Relaxed structures: amorphous Hf76Si17Al7 oxynitride with 50% N

A learned potential made each cell by melting and quenching, and DFT then relaxed it at 0 K.

A cell of the glass, with its volume free (Al2Hf29N30O30Si7), relaxed in r2SCAN+rVV10:
98
Lattice="10.7056 0 0 0 10.7056 0 0 0 10.7056" pbc="T T T"
Hf 1.946 0.724 0.137
O 6.702 6.456 0.286
O 8.294 1.317 0.44
Hf 8.275 3.386 0.375
Hf 0.668 4.176 0.402
N 8.8 8.645 0.647
N 9.516 4.955 0.778
Hf 4.572 2.192 0.959
O 6.308 3.939 0.977
O 3.577 0.275 1.136
O 1.744 5.937 1.098
N 0.135 0.451 1.24
Hf 7.202 10.299 1.211
Hf 8.5 6.596 1.346
N 5.936 8.761 1.387
Hf 4.047 8.783 1.852
O 6.07 1.154 1.97
Hf 10.254 9.279 2.127
O 0.838 3.011 2.174
N 4.006 3.52 2.329
O 1.753 8.69 2.418
O 8.626 2.947 2.63
N 4.11 6.752 2.608
Hf 5.418 4.989 2.694
Hf 1.393 6.652 2.903
N 10.07 7.239 2.883
N 8.355 10.336 2.873
N 7.546 5.828 3.009
Hf 10.616 1.432 3.4
Hf 2.388 3.195 3.501
Hf 7.198 1.589 3.629
Si 8.152 4.277 3.623
N 2.059 1.03 3.923
N 4.135 9.207 4.018
N 10.701 10.063 3.968
N 6.682 3.55 4.085
O 1.566 5.019 4.089
Al 8.91 6.573 4.247
Hf 1.989 9.78 4.406
N 9.352 4.842 4.636
Hf 4.225 7.149 4.569
O 4.77 5.15 4.659
Hf 8.859 9.772 4.814
N 8.877 1.288 4.861
O 5.589 1.406 4.92
O 0.648 2.676 4.928
O 2.232 7.365 4.938
O 3.403 2.986 5.266
O 6.791 9.658 5.333
O 8.499 7.779 5.457
Hf 4.946 10.359 5.534
Hf 5.298 3.399 5.668
Hf 0.235 4.47 5.788
O 5.734 7.089 6.019
Hf 2.11 1.686 6.231
O 0.87 8.919 6.234
O 2.935 10.402 6.259
Si 1.555 7.434 6.498
O 7.217 4.995 6.68
Hf 8.951 1.484 6.809
N 0.39 6.294 6.757
O 8.954 10.044 6.898
Hf 7.111 8.422 6.996
Si 5.814 5.825 7.142
N 9.549 3.534 7.249
N 0.308 1.19 7.308
O 7.006 1.751 7.309
N 1.75 3.424 7.422
N 4.86 4.467 7.476
O 3.994 1.671 7.579
N 5.369 9.689 7.581
N 2.688 7.463 7.771
Si 8.333 4.562 7.863
Hf 0.234 9.968 7.896
Al 0.239 2.842 8.307
O 8.986 5.991 8.33
Si 10.563 6.41 8.412
Hf 3.482 9.189 8.367
Hf 5.727 1.009 8.54
N 6.041 6.756 8.505
Hf 3.364 3.409 8.637
O 7.813 8.615 8.9
N 10.536 8.037 8.997
O 1.987 10.375 9.088
N 7.579 3.952 9.248
N 0.888 5.399 9.361
N 9.697 10.504 9.476
O 5.2 2.593 9.749
Si 9.232 8.869 9.728
Hf 5.914 4.973 9.795
O 3.819 5.093 9.925
Hf 2.535 6.557 9.879
O 6.23 10.464 10.022
N 10.334 2.554 10.074
Hf 6.008 8.234 10.055
N 3.835 8.302 10.233
N 2.588 2.558 10.48
Si 9.823 1 10.63

A cell of the glass, with its volume free (Al3Hf28N29O29Si6), relaxed in r2SCAN+rVV10:
95
Lattice="10.5465 0 0 0 10.5465 0 0 0 10.5465" pbc="T T T"
Hf 5.932 5.489 0.043
N 8.013 5.785 0.01
N 4.992 1.495 0.11
Hf 3.088 0.463 0.407
N 10.002 1.834 0.354
O 7.661 0.723 0.775
O 1.948 7.471 0.849
O 7.108 8.642 0.807
Si 9.283 0.418 0.947
N 4.526 9.52 0.979
N 4.708 6.776 1.102
Hf 0.821 3.057 1.28
O 2.155 4.799 1.274
O 9.76 7.266 1.616
Hf 6.631 2.328 1.701
O 8.403 3.516 1.666
Hf 3.903 3.607 1.704
N 2.532 2.034 1.751
O 5.866 4.186 1.757
Hf 8.468 5.498 2.094
O 2.133 10.146 2.1
Hf 0.57 8.79 2.314
Hf 3.054 6.528 2.425
Hf 5.741 8.278 2.446
O 9.767 0.081 2.465
O 4.833 2.021 2.867
O 0.142 3.244 3.129
N 6.945 6.292 3.207
Hf 3.259 0.849 3.417
O 7.37 1.417 3.377
N 3.72 4.754 3.465
N 1.894 7.789 3.606
N 4.476 7.333 3.723
O 4.664 9.95 3.716
N 9.58 5.699 3.928
O 7.098 8.839 3.926
O 9.935 8.439 4.023
Hf 9.329 1.476 4.114
Si 10.327 4.239 4.449
Hf 5.294 5.685 4.606
Hf 8.201 7.218 4.622
Hf 6.508 0.169 4.756
N 0.52 0.504 4.84
O 2.509 2.254 4.778
Al 2.709 4.013 4.803
Hf 0.679 6.853 4.966
N 1.188 4.865 5.2
Hf 3.587 8.453 5.189
N 9.439 3.114 5.326
N 8.399 0.209 5.514
O 6.43 3.957 5.533
Si 1.693 1.186 5.835
Hf 9.971 9.632 5.806
N 2.916 10.521 5.969
N 5.605 1.496 6.098
O 3.958 4.133 6.061
O 5.415 9.327 6.116
N 4.418 6.809 6.318
N 9.742 7.513 6.307
O 1.842 7.974 6.313
N 7.203 6.333 6.362
Si 5.169 3.057 6.579
Si 7.141 4.645 6.901
Al 9.793 2.973 7.065
N 1.125 2.12 7.217
Hf 4.433 0.303 7.273
Hf 5.995 7.883 7.53
O 0.037 9.939 7.704
N 8.665 4.412 7.764
Hf 8.955 6.544 7.825
N 5.802 4.061 7.877
Hf 3.911 5.541 7.861
N 3.931 2.271 7.99
Hf 1.255 8.344 8.219
Si 2.317 2.756 8.307
O 9.283 2.011 8.467
O 2.148 4.378 8.528
O 7.812 8.04 8.574
N 2.642 6.929 8.826
N 5.121 9.435 8.767
N 5.274 6.648 8.987
Hf 0.204 0.789 9.169
N 10.457 7.071 9.187
Al 5.196 2.884 9.364
O 2.215 9.814 9.439
O 1.871 1.986 9.733
Hf 8.758 3.547 9.939
O 6.825 3.183 10.135
Hf 1.377 5.89 10.104
Hf 3.953 7.97 10.1
O 4.296 4.202 10.206
Hf 6.044 10.229 10.422
O 0.002 4.408 10.452
Hf 8.811 7.905 10.497
N 9.91 9.741 10.493

A cell of the glass, with its volume free (Al3Hf28N29O29Si6), relaxed in r2SCAN+rVV10:
95
Lattice="10.5481 0 0 0 10.5481 0 0 0 10.5481" pbc="T T T"
N 2.731 0.661 0.038
Si 6.937 0.159 0.446
O 6.622 6.78 0.38
Hf 2.851 6.779 0.593
Hf 6.421 2.893 0.782
Hf 10.22 5.55 0.779
O 9.212 7.402 0.778
N 2.253 3.082 1.137
O 8.161 10.12 1.332
Hf 0.137 2.276 1.394
N 5.78 0.875 1.522
Si 7.741 6.913 1.513
Hf 3.801 10.164 1.5
N 1.054 6.542 1.845
Hf 0.279 8.66 1.841
O 8.332 5.423 1.954
N 10.409 0.264 2.191
N 8.611 2.323 2.194
O 5.767 4.078 2.205
O 10.486 4.182 2.209
O 3.803 6.405 2.336
Si 8.694 0.612 2.547
N 2.175 9.222 2.641
Si 2.665 2.658 2.718
O 7.24 7.643 2.812
N 3.402 1.162 3.004
O 4.881 9.242 2.966
Al 4.622 5.029 3.137
O 1.076 2.331 3.27
Hf 8.774 4.092 3.465
Hf 1.381 5.34 3.476
O 9.903 8.263 3.528
N 3.052 4.049 3.612
Hf 5.437 0.668 3.746
Hf 1.323 0.352 3.807
N 7.69 0.099 3.911
Hf 3.455 8.58 4.211
Hf 8.12 8.617 4.34
O 2.045 6.845 4.636
N 10.425 4.572 4.723
O 5.511 2.387 4.842
N 5.077 5.069 4.948
O 8.361 2.739 5.032
N 10.258 0.7 5.096
N 4.4 10.211 5.268
N 7.82 5.434 5.426
O 6.401 8.241 5.409
O 1.879 9.687 5.454
Hf 3.629 3.572 5.621
N 2.104 2.172 5.682
Hf 0.1 2.627 5.74
Hf 8.155 0.801 5.93
Hf 6.7 3.716 5.901
Hf 5.914 6.449 6.143
O 4.037 7.671 6.127
Al 9.519 5.33 6.244
N 8.865 9.177 6.236
Hf 3.16 0.653 6.624
Hf 2.245 6.777 6.595
Al 5.284 9.192 6.568
Hf 0.14 10.017 6.749
O 0.243 6.366 6.991
N 2.726 4.838 7.128
N 6.674 10.415 7.051
O 4.409 2.281 7.238
O 9.593 1.265 7.411
O 7.201 2.388 7.404
N 9.893 3.864 7.393
N 5.892 4.855 7.598
O 1.555 8.315 7.78
O 1.601 0.398 7.912
N 5.859 7.73 8.12
Hf 7.854 8.891 8.057
N 4.213 9.957 8.138
N 8.527 6.863 8.423
Hf 5.863 1.085 8.476
Hf 1.023 4.308 8.482
Hf 4.226 4.17 8.621
O 9.729 9.378 8.716
Hf 8.708 2.705 8.826
Hf 10.48 7.474 8.82
O 2.418 2.988 9.057
Hf 6.886 6.002 9.126
Si 5.056 8.798 9.231
Hf 2.33 9.695 9.315
N 0.942 5.873 9.739
N 6.372 9.737 9.748
O 7.555 4.149 9.9
O 3.897 5.618 9.898
N 7.475 1.459 9.963
N 4.764 2.678 10.036
O 10.306 3.23 10.105
Si 3.08 2.303 10.427
O 1.112 8.466 10.444
N 3.842 8.518 10.426

A cell of the glass, with its volume free (Al2Hf29N30O30Si7), relaxed in r2SCAN+rVV10:
98
Lattice="10.7558 0 0 0 10.7558 0 0 0 10.7558" pbc="T T T"
O 5.595 2.13 0.076
Hf 3.999 0.633 0.244
Hf 10.641 8.825 0.189
N 0.29 3.8 0.335
Si 4.114 5.988 0.517
N 5.753 9.873 0.617
O 8.658 8.643 0.652
O 2.15 10.749 0.742
O 3.805 7.614 0.768
Hf 0.802 1.696 0.869
O 7.963 0.78 1.106
N 8.792 6.02 1.146
Hf 9.273 4.022 1.437
O 10.566 10.542 1.362
O 1.118 8.276 1.742
Hf 6.359 1.729 1.899
N 3.373 5.397 1.915
O 9.884 2.056 2.14
Al 8.405 7.573 2.08
O 4.384 1.415 2.22
Hf 5.611 9.159 2.53
O 7.375 3.285 2.597
N 1.759 2.197 2.746
Hf 2.806 7.38 2.723
Hf 1.501 10.111 2.72
N 6.76 7.498 2.805
Hf 8.961 0.257 2.927
Hf 1.886 4.385 2.919
N 3.586 9.499 2.856
N 10.458 4.397 3.151
O 9.043 8.941 3.332
N 6.755 10.728 3.348
N 0 0.26 4.01
Hf 3.415 1.84 3.989
Hf 10.647 2.413 4.158
O 1.604 8.697 4.209
N 1.953 6.03 4.262
N 4.389 7.385 4.266
O 5.551 4.724 4.412
Si 9.715 5.251 4.414
N 10.03 6.882 4.395
O 5.575 1.891 4.649
N 8.677 1.864 4.61
Hf 7.072 3.42 4.656
N 2.838 3.666 4.739
Hf 6.529 6.694 4.664
O 2.533 0.26 4.81
Si 9.165 8.28 4.879
Si 6.238 0.325 4.965
N 8.102 5.175 4.999
Hf 3.591 9.148 5.003
Hf 3.863 5.512 5.191
O 10.303 4.161 5.615
Hf 0.891 7.294 5.593
N 7.757 7.942 5.785
N 4.992 10.282 5.805
O 0.972 2.057 5.929
Hf 0.755 10.658 5.855
N 10.188 8.953 6.112
N 7.359 0.201 6.251
Si 8.41 1.514 6.312
Hf 1.481 4.046 6.457
O 5.467 6.312 6.477
O 2.254 8.788 6.581
N 7.696 2.987 6.872
O 9.763 0.926 7.103
Hf 8.68 4.874 7.146
N 0.573 5.954 7.134
N 3.129 5.218 7.155
Hf 8.583 8.472 7.631
Hf 5.893 10.472 7.741
O 1.103 10.706 8.017
Hf 4.902 5.657 8.209
O 6.928 4.941 8.34
O 9.786 4.037 8.538
O 8.717 6.69 8.519
Hf 2.409 9.226 8.531
Si 10.359 0.429 8.582
O 1.557 3.679 8.617
O 3.68 7.456 8.631
O 4.733 3.509 8.666
Hf 1.813 6.207 8.688
N 6.748 8.87 8.759
N 7 0.918 8.927
Hf 6.661 2.907 9.118
N 9.53 9.839 9.202
N 4.125 10.192 9.173
Si 0.097 3.304 9.485
Al 3.159 3.494 9.481
N 1.148 7.981 9.528
N 10.61 1.652 9.671
O 3.225 5.213 10.026
Hf 5.101 8.455 10.015
Hf 7.68 5.875 10.179
Hf 7.705 10.304 10.289
N 5.611 6.222 10.373
O 2.786 2.213 10.545
O 7.832 3.86 10.541

A cell of the glass, with its volume free (Al3Hf30N31O30Si6), relaxed in r2SCAN+rVV10:
100
Lattice="10.7705 0 0 0 10.7705 0 0 0 10.7705" pbc="T T T"
N 1.374 5.945 0.006
Si 4.761 9.429 0.132
Hf 10.448 2.593 0.192
O 6.18 10.284 0.216
Hf 2.682 1.614 0.287
N 1.612 3.455 0.468
O 0.98 8.923 0.568
O 4.022 5.254 0.673
N 5.479 7.902 0.654
Hf 7.293 1.034 0.814
N 3.698 10.387 1.1
N 6.666 4.647 1.197
N 0.652 0.784 1.381
O 8.882 2.181 1.434
N 9.554 7.124 1.369
Hf 4.957 3.49 1.54
N 8.53 10.121 1.526
O 9.92 4.351 1.592
Hf 2.229 5.065 1.698
Hf 1.953 9.865 2.053
N 6.188 1.948 2.286
O 3.284 2.139 2.258
Si 9.936 5.808 2.404
Hf 8.068 3.766 2.532
N 2.869 7.86 2.632
Hf 4.936 7.835 2.667
Hf 8.995 8.594 2.752
Hf 9.595 0.861 2.962
Hf 4.636 0.714 3.071
O 4.075 4.622 3.114
N 0.753 6.108 3.17
O 7.202 7.887 3.242
O 0.415 8.852 3.34
O 5.406 9.622 3.384
O 1.387 3.732 3.458
Si 1.484 7.592 3.543
N 8.716 5.489 3.565
N 2.787 10.757 3.808
Hf 1.885 1.891 4.019
N 8.505 2.323 4.018
O 8.803 10.128 4.189
N 0.164 0.788 4.482
O 5.197 6.983 4.472
O 3.883 2.545 4.684
Si 4.34 4.185 4.696
Hf 7.272 6.285 4.792
O 5.607 0.776 4.982
Hf 1.169 4.94 5.05
Hf 6.85 9.553 5.003
N 6.02 4.229 5.209
O 1.903 7.827 5.155
Hf 7.063 2.25 5.37
Hf 1.609 10.134 5.397
N 3.16 5.064 5.621
N 7.935 8.002 5.73
Al 9.651 0.07 5.759
Hf 4.009 7.769 6.045
O 10.741 6.2 6.105
O 7.872 0.314 6.191
N 1.97 1.41 6.189
O 10.654 9.397 6.299
Hf 4.041 1.165 6.403
O 0.166 3.731 6.359
N 5.64 9.032 6.658
N 3.125 9.756 6.711
N 7.947 5.697 6.88
O 5.338 6.493 7.006
Al 6.607 4.53 7.154
Hf 0.708 7.73 7.178
O 9.981 1.07 7.306
N 7.49 2.866 7.315
O 4.133 3 7.326
Hf 9.737 4.998 7.511
Hf 7.072 7.61 7.529
Hf 0.841 2.201 7.675
Hf 3.717 5.163 7.672
N 2.753 7.143 7.665
N 5.5 0.823 7.865
Si 5.606 9.949 8.144
Hf 8.051 1.035 8.212
Al 2.892 8.938 8.379
O 10.383 6.663 8.543
O 2.147 4.266 8.561
N 7.249 9.619 8.657
N 5.546 4.74 8.791
O 1.17 9.007 8.841
Hf 5.432 2.637 8.928
N 10.473 3.837 9.253
N 4.399 9.353 9.258
N 1.392 1.223 9.44
O 7.339 6.988 9.596
O 7.131 1.957 9.842
O 9.529 8.953 9.849
O 9.397 0.996 9.934
Si 1.223 4.508 9.882
Hf 0.18 10.447 10.156
Hf 0.001 7.397 10.491
Hf 7.639 8.788 10.505
N 4.409 2.476 10.603
Hf 5.841 5.882 10.588

A cell of the glass, with its volume free (Al3Hf30N31O32Si7), relaxed in r2SCAN+rVV10:
103
Lattice="10.8176 0 0 0 10.8176 0 0 0 10.8176" pbc="T T T"
N 0.831 9.119 0.019
N 8.977 3.093 0.112
Hf 6.789 0.123 0.226
N 1.175 6.265 0.329
O 3.465 3.129 0.374
O 9.21 7.978 0.642
O 4.835 0.483 0.706
N 1.589 0.874 0.819
N 5.994 4.302 0.777
N 3.953 6.408 1.019
O 3.055 9.247 1.118
Hf 5.076 2.402 1.482
Hf 6.024 6.335 1.617
Si 9.376 3.584 1.682
O 9.76 5.192 1.728
O 7.069 1.528 1.848
N 10.525 2.364 2.036
O 7.152 9.599 2.041
Hf 1.336 9.813 1.992
Hf 1.811 2.622 2.054
Hf 0.708 6.061 2.25
O 2.316 4.621 2.391
O 7.763 6.805 2.548
Si 3.449 5.891 2.615
Hf 8.98 8.582 2.57
O 0.29 8.03 2.673
O 10.033 10.389 2.718
O 3.565 1.969 2.77
N 8.27 3.661 3.025
O 5.165 8.063 2.989
Si 7.347 2.283 3.273
Si 6.092 9.352 3.281
O 2.385 6.854 3.402
N 4.892 5.546 3.468
O 5.793 2.712 3.554
N 2.074 10.748 3.697
Hf 8.702 5.525 3.84
O 5.414 10.755 3.799
Hf 10.197 1.216 3.906
O 0.972 2.576 4.199
N 10.721 5.334 4.181
O 9.358 7.655 4.321
Hf 3.773 1.002 4.625
N 8.087 1.405 4.556
N 6.882 8.862 4.728
Hf 5.015 4.035 4.996
Hf 5.398 7.165 4.998
Hf 0.543 7.116 5.065
O 7.256 6.153 5.223
Si 1.43 10.309 5.171
O 3.536 2.844 5.312
N 10.778 0.195 5.612
Hf 6.874 10.784 5.609
Hf 0.679 3.928 5.654
O 1.668 8.776 5.715
O 1.721 5.698 6.139
O 2.563 0.195 6.207
Al 8.097 2.589 6.166
N 4.714 5.646 6.245
Hf 8.33 7.79 6.191
O 5.157 0.712 6.299
N 6.5 3.46 6.369
N 9.67 3.424 6.507
N 10.158 7.131 6.619
O 8.267 9.731 6.708
N 4.514 8.287 6.825
O 7.569 1.215 7.253
N 1.516 2.862 7.324
Hf 0.626 1.079 7.411
Hf 3.134 6.194 7.514
Hf 2.869 9.331 7.533
Hf 6.21 5.054 7.666
N 7.221 7.081 7.861
Hf 5.64 1.904 8.111
Al 0.059 7.34 8.24
N 1.88 7.71 8.371
Hf 8.532 10.574 8.519
N 4.826 3.736 8.628
N 9.93 1.409 8.74
Hf 9.691 3.693 8.711
Hf 5.669 8.231 8.661
O 1.761 10.812 8.689
N 9.588 8.565 8.931
O 3.912 1.264 9.005
Hf 2.648 2.967 8.969
N 7.811 4.645 9.043
O 4.748 6.397 8.968
N 10.414 5.652 9.053
N 2.5 5.059 9.158
N 6.734 9.899 9.288
O 3.842 9.142 9.419
Hf 8.353 6.67 9.551
N 6.663 1.821 9.927
Si 0.963 5.087 9.968
N 0.787 3.349 10.158
Al 7.261 3.491 10.424
Hf 4.332 4.913 10.373
Hf 3.09 0.005 10.467
Si 10.025 9.044 10.492
O 6.684 7.081 10.646
Hf 2.415 7.78 10.561
O 9.184 10.543 10.723
Hf 10.498 1.565 10.804
